Relaxed structures from a DFT study of an adlayer of SiCl on Cu(111)

They can include metastable forms and reference structures, such as a clean host or a free molecule. Learned potentials proposed many of the starting structures, and made any amorphous part.

A slab (Cl8Cu64Si8), relaxed in rev-vdW-DF2 with the first 32 atoms held:
80
Lattice="10.2041 0 0 -5.102 8.837 0 0 0 22.5" pbc="T T F"
Cu 1.276 0.736 6
Cu 3.826 0.736 6
Cu 6.378 0.736 6
Cu 8.929 0.736 6
Cu 0 2.946 6
Cu 2.551 2.946 6
Cu 5.102 2.946 6
Cu 7.653 2.946 6
Cu -1.276 5.155 6
Cu 1.275 5.155 6
Cu 3.826 5.155 6
Cu 6.378 5.155 6
Cu -2.551 7.364 6
Cu 0 7.364 6
Cu 2.551 7.364 6
Cu 5.102 7.364 6
Cu 0 0 8.083
Cu 2.551 0 8.083
Cu 5.102 0 8.083
Cu 7.653 0 8.083
Cu -1.276 2.209 8.083
Cu 1.275 2.209 8.083
Cu 3.826 2.209 8.083
Cu 6.378 2.209 8.083
Cu -2.551 4.418 8.083
Cu 0 4.418 8.083
Cu 2.551 4.418 8.083
Cu 5.102 4.418 8.083
Cu -3.827 6.628 8.083
Cu -1.276 6.628 8.083
Cu 1.276 6.628 8.083
Cu 3.826 6.628 8.083
Cu 2.523 1.491 10.147
Cu 1.257 3.69 10.143
Cu -2.576 5.904 10.144
Cu -0.014 5.892 10.134
Cu -1.291 8.085 10.143
Cu 1.271 8.118 10.131
Cu -0.006 1.464 10.189
Cu 5.07 1.498 10.157
Cu 7.648 1.482 10.195
Cu -1.297 3.687 10.192
Cu 3.806 3.691 10.16
Cu 6.361 3.696 10.158
Cu 2.531 5.884 10.154
Cu 5.089 5.898 10.195
Cu -3.861 8.114 10.188
Cu 3.804 8.118 10.164
Cu 3.777 0.665 12.171
Cu 6.311 0.783 12.208
Cu 0.017 2.915 12.223
Cu 2.469 2.978 12.234
Cu 5.118 3.008 12.248
Cu -1.291 5.285 12.208
Cu 2.512 7.31 12.201
Cu -2.606 7.384 12.227
Cu 0.019 7.374 12.2
Cu 1.308 0.73 12.339
Cu 8.954 0.786 12.334
Cu 7.576 2.953 12.279
Cu 1.243 5.166 12.284
Cu 3.807 5.175 12.275
Cu 6.376 5.214 12.31
Cu 5.039 7.392 12.294
Si 3.775 3.683 14.087
Si 0.002 4.34 14.096
Si -2.407 4.496 14.135
Si 1.206 8.184 14.139
Si 3.567 8.206 14.144
Si 2.807 1.457 14.161
Si 5.204 1.61 14.227
Si -1.305 2.268 14.213
Cl -0.017 7.476 15.673
Cl 4.657 7.587 15.767
Cl 3.939 4.53 15.946
Cl 2.111 0.908 16.025
Cl 0.808 4.453 15.991
Cl -2.96 5.242 15.979
Cl 5.796 1.897 16.225
Cl 9.004 1.881 16.262

A slab (Cl8Cu64Si8), relaxed in rev-vdW-DF2 with the first 32 atoms held:
80
Lattice="10.2041 0 0 -5.102 8.837 0 0 0 22.5" pbc="T T F"
Cu 1.276 0.736 6
Cu 3.826 0.736 6
Cu 6.378 0.736 6
Cu 8.929 0.736 6
Cu 0 2.946 6
Cu 2.551 2.946 6
Cu 5.102 2.946 6
Cu 7.653 2.946 6
Cu -1.276 5.155 6
Cu 1.275 5.155 6
Cu 3.826 5.155 6
Cu 6.378 5.155 6
Cu -2.551 7.364 6
Cu 0 7.364 6
Cu 2.551 7.364 6
Cu 5.102 7.364 6
Cu 0 0 8.083
Cu 2.551 0 8.083
Cu 5.102 0 8.083
Cu 7.653 0 8.083
Cu -1.276 2.209 8.083
Cu 1.275 2.209 8.083
Cu 3.826 2.209 8.083
Cu 6.378 2.209 8.083
Cu -2.551 4.418 8.083
Cu 0 4.418 8.083
Cu 2.551 4.418 8.083
Cu 5.102 4.418 8.083
Cu -3.827 6.628 8.083
Cu -1.276 6.628 8.083
Cu 1.276 6.628 8.083
Cu 3.826 6.628 8.083
Cu 3.82 3.677 10.109
Cu -0.039 5.879 10.124
Cu 2.507 5.897 10.117
Cu 5.093 5.932 10.137
Cu 1.232 8.135 10.122
Cu 3.815 8.128 10.119
Cu -0.035 1.476 10.209
Cu 2.533 1.46 10.189
Cu 5.081 1.498 10.222
Cu 7.612 1.506 10.224
Cu -1.296 3.67 10.158
Cu 1.245 3.688 10.161
Cu 6.351 3.711 10.179
Cu -2.564 5.921 10.167
Cu -1.32 8.133 10.157
Cu -3.854 8.155 10.152
Cu 2.615 2.95 12.136
Cu 3.802 5.206 12.111
Cu -0.074 7.334 12.117
Cu 2.525 7.374 12.099
Cu -1.302 5.107 12.215
Cu 6.313 5.197 12.245
Cu -2.658 7.453 12.249
Cu 5.065 7.48 12.211
Cu 8.834 0.749 12.324
Cu 6.328 0.772 12.34
Cu -0.08 2.94 12.283
Cu 5.079 2.996 12.323
Cu 7.581 3.016 12.348
Cu 1.196 5.183 12.306
Cu 3.836 0.734 12.415
Cu 1.254 0.837 12.415
Si 1.342 2.732 14.095
Si 3.236 4.212 14.127
Si -0.44 6.206 14.19
Si 2.444 8.332 14.23
Si -2.582 5.073 14.262
Si 5.954 6.818 14.283
Si 0.047 8.581 14.283
Si 3.668 6.39 14.996
Cl 4.706 3.233 15.274
Cl 8.408 0.894 15.518
Cl 0.557 5.549 15.912
Cl -3.505 7.938 15.883
Cl 1.134 2.266 16.096
Cl 7.724 4.055 16.068
Cl 4.702 0.235 16.262
Cl 3.7 6.316 17.083

A slab (Cl9Cu64Si9), relaxed in rev-vdW-DF2 with the first 32 atoms held:
82
Lattice="10.2041 0 0 -5.102 8.837 0 0 0 22.5" pbc="T T F"
Cu 1.276 0.736 6
Cu 3.826 0.736 6
Cu 6.378 0.736 6
Cu 8.929 0.736 6
Cu 0 2.946 6
Cu 2.551 2.946 6
Cu 5.102 2.946 6
Cu 7.653 2.946 6
Cu -1.276 5.155 6
Cu 1.275 5.155 6
Cu 3.826 5.155 6
Cu 6.378 5.155 6
Cu -2.551 7.364 6
Cu 0 7.364 6
Cu 2.551 7.364 6
Cu 5.102 7.364 6
Cu 0 0 8.083
Cu 2.551 0 8.083
Cu 5.102 0 8.083
Cu 7.653 0 8.083
Cu -1.276 2.209 8.083
Cu 1.275 2.209 8.083
Cu 3.826 2.209 8.083
Cu 6.378 2.209 8.083
Cu -2.551 4.418 8.083
Cu 0 4.418 8.083
Cu 2.551 4.418 8.083
Cu 5.102 4.418 8.083
Cu -3.827 6.628 8.083
Cu -1.276 6.628 8.083
Cu 1.276 6.628 8.083
Cu 3.826 6.628 8.083
Cu 5.089 1.437 10.117
Cu 3.779 3.699 10.119
Cu 6.366 3.705 10.081
Cu -2.542 5.905 10.143
Cu 5.073 5.927 10.101
Cu -0.044 1.49 10.167
Cu 2.509 1.488 10.186
Cu 7.624 1.45 10.155
Cu -1.268 3.709 10.174
Cu 1.264 3.689 10.197
Cu -0.028 5.89 10.201
Cu 2.499 5.916 10.171
Cu -3.866 8.106 10.21
Cu -1.302 8.105 10.194
Cu 1.244 8.117 10.174
Cu 3.806 8.117 10.18
Cu 5.123 2.942 12.028
Cu 7.611 2.977 12.109
Cu 3.828 5.169 12.14
Cu 6.296 5.176 12.111
Cu 2.504 7.461 12.231
Cu 1.206 0.747 12.285
Cu 8.865 0.731 12.297
Cu 3.79 0.753 12.267
Cu 2.531 2.942 12.342
Cu -0.003 3.002 12.275
Cu 1.232 5.126 12.315
Cu -2.602 7.361 12.287
Cu -0.037 7.392 12.278
Cu 6.33 0.788 12.378
Cu -1.301 5.166 12.392
Cu 5.043 7.356 12.352
Si -0.142 1.569 14.139
Si 4.151 2.496 14.07
Si -2.872 5.587 14.113
Si 1.272 6.665 14.11
Si 3.688 6.536 14.179
Si 7.58 1.621 14.288
Si 2.6 4.412 14.308
Si -1.237 3.741 14.467
Si 6.123 3.662 14.854
Cl 3.972 1.031 15.52
Cl -2.717 6.937 15.655
Cl 0.684 1.044 15.939
Cl 0.522 6.953 15.995
Cl 4.28 6.941 16.116
Cl 7.379 0.815 16.204
Cl 2.27 4.037 16.341
Cl -0.951 4.007 16.521
Cl 5.841 3.841 16.906

A slab (Cl9Cu64Si9), relaxed in rev-vdW-DF2 with the first 32 atoms held:
82
Lattice="10.2041 0 0 -5.102 8.837 0 0 0 22.5" pbc="T T F"
Cu 1.276 0.736 6
Cu 3.826 0.736 6
Cu 6.378 0.736 6
Cu 8.929 0.736 6
Cu 0 2.946 6
Cu 2.551 2.946 6
Cu 5.102 2.946 6
Cu 7.653 2.946 6
Cu -1.276 5.155 6
Cu 1.275 5.155 6
Cu 3.826 5.155 6
Cu 6.378 5.155 6
Cu -2.551 7.364 6
Cu 0 7.364 6
Cu 2.551 7.364 6
Cu 5.102 7.364 6
Cu 0 0 8.083
Cu 2.551 0 8.083
Cu 5.102 0 8.083
Cu 7.653 0 8.083
Cu -1.276 2.209 8.083
Cu 1.275 2.209 8.083
Cu 3.826 2.209 8.083
Cu 6.378 2.209 8.083
Cu -2.551 4.418 8.083
Cu 0 4.418 8.083
Cu 2.551 4.418 8.083
Cu 5.102 4.418 8.083
Cu -3.827 6.628 8.083
Cu -1.276 6.628 8.083
Cu 1.276 6.628 8.083
Cu 3.826 6.628 8.083
Cu 2.531 1.425 10.131
Cu 5.052 1.51 10.12
Cu 7.644 1.459 10.104
Cu -1.293 3.689 10.093
Cu 1.272 3.697 10.109
Cu -2.585 5.916 10.108
Cu 0.011 5.918 10.146
Cu -1.243 8.128 10.129
Cu -0.006 1.455 10.159
Cu 3.818 3.729 10.176
Cu 6.336 3.706 10.153
Cu -3.886 8.096 10.192
Cu 1.296 8.083 10.177
Cu 2.562 5.9 10.314
Cu 5.063 5.922 10.322
Cu 3.797 8.079 10.29
Cu 6.274 0.806 12.096
Cu 2.521 2.852 12.086
Cu -0.051 2.959 12.139
Cu 7.644 2.958 12.117
Cu -1.291 5.147 12.107
Cu -2.473 7.442 12.106
Cu 8.92 0.807 12.238
Cu 5.078 2.956 12.304
Cu 1.178 5.131 12.252
Cu 6.43 5.112 12.256
Cu -0.018 7.383 12.311
Cu 1.268 0.751 12.351
Cu 3.821 0.757 12.358
Cu 4.997 7.49 12.633
Cu 3.963 5.161 12.688
Cu 2.472 7.223 12.687
Si 7.431 1.743 14.027
Si 1.134 3.341 14.04
Si -2.214 5.979 14.006
Si 3.585 3.228 14.131
Si 1.005 8.511 14.127
Si -3.411 8.113 14.168
Si 2.261 5.39 14.359
Si 5.639 5.909 14.351
Si 3.519 8.585 14.363
Cl 0.355 2.64 15.813
Cl 7.204 2.789 15.784
Cl -1.204 5.614 15.759
Cl 3.94 2.623 16.063
Cl 0.308 8.5 16.063
Cl -3.01 8.7 16.1
Cl 5.443 5.579 16.383
Cl 2.124 5.714 16.396
Cl 3.88 8.52 16.4

A slab (Cl9Cu64Si9), relaxed in rev-vdW-DF2 with the first 32 atoms held:
82
Lattice="10.2041 0 0 -5.102 8.837 0 0 0 22.5" pbc="T T F"
Cu 1.276 0.736 6
Cu 3.826 0.736 6
Cu 6.378 0.736 6
Cu 8.929 0.736 6
Cu 0 2.946 6
Cu 2.551 2.946 6
Cu 5.102 2.946 6
Cu 7.653 2.946 6
Cu -1.276 5.155 6
Cu 1.275 5.155 6
Cu 3.826 5.155 6
Cu 6.378 5.155 6
Cu -2.551 7.364 6
Cu 0 7.364 6
Cu 2.551 7.364 6
Cu 5.102 7.364 6
Cu 0 0 8.083
Cu 2.551 0 8.083
Cu 5.102 0 8.083
Cu 7.653 0 8.083
Cu -1.276 2.209 8.083
Cu 1.275 2.209 8.083
Cu 3.826 2.209 8.083
Cu 6.378 2.209 8.083
Cu -2.551 4.418 8.083
Cu 0 4.418 8.083
Cu 2.551 4.418 8.083
Cu 5.102 4.418 8.083
Cu -3.827 6.628 8.083
Cu -1.276 6.628 8.083
Cu 1.276 6.628 8.083
Cu 3.826 6.628 8.083
Cu 7.641 1.444 10.148
Cu -1.28 3.708 10.116
Cu 1.271 3.686 10.14
Cu 6.345 3.701 10.117
Cu -2.583 5.902 10.144
Cu -0.016 5.911 10.122
Cu 1.258 8.112 10.145
Cu -0.031 1.458 10.189
Cu 2.504 1.489 10.156
Cu 5.077 1.476 10.174
Cu 3.822 3.705 10.154
Cu 2.544 5.915 10.198
Cu 5.092 5.912 10.173
Cu -3.861 8.091 10.215
Cu -1.307 8.099 10.161
Cu 3.815 8.121 10.218
Cu 7.65 2.978 12.061
Cu 3.746 0.736 12.222
Cu -0.039 2.988 12.186
Cu 2.588 3.023 12.213
Cu 1.185 5.133 12.188
Cu -1.275 5.185 12.188
Cu -0.044 7.417 12.224
Cu 1.194 0.675 12.296
Cu 6.327 0.783 12.276
Cu 5.109 2.93 12.257
Cu 3.863 5.151 12.265
Cu 6.334 5.164 12.267
Cu -2.591 7.335 12.302
Cu 2.498 7.499 12.269
Cu 5.02 7.347 12.407
Cu 8.925 0.777 12.469
Si 2.45 1.637 14.041
Si 1.187 6.581 14.041
Si -2.484 5.68 14.142
Si 7.541 1.568 14.208
Si 6.299 3.7 14.189
Si 2.378 4.399 14.162
Si 3.602 6.52 14.225
Si -0.018 1.675 14.36
Si -1.337 3.699 14.941
Cl 3.573 0.961 15.622
Cl -3.027 6.816 15.776
Cl 0.244 6.794 15.864
Cl 6.974 0.755 16.023
Cl 5.311 3.767 16.006
Cl 1.957 3.951 16.181
Cl 3.932 6.832 16.241
Cl 0.146 0.883 16.296
Cl -1.459 3.829 17.015
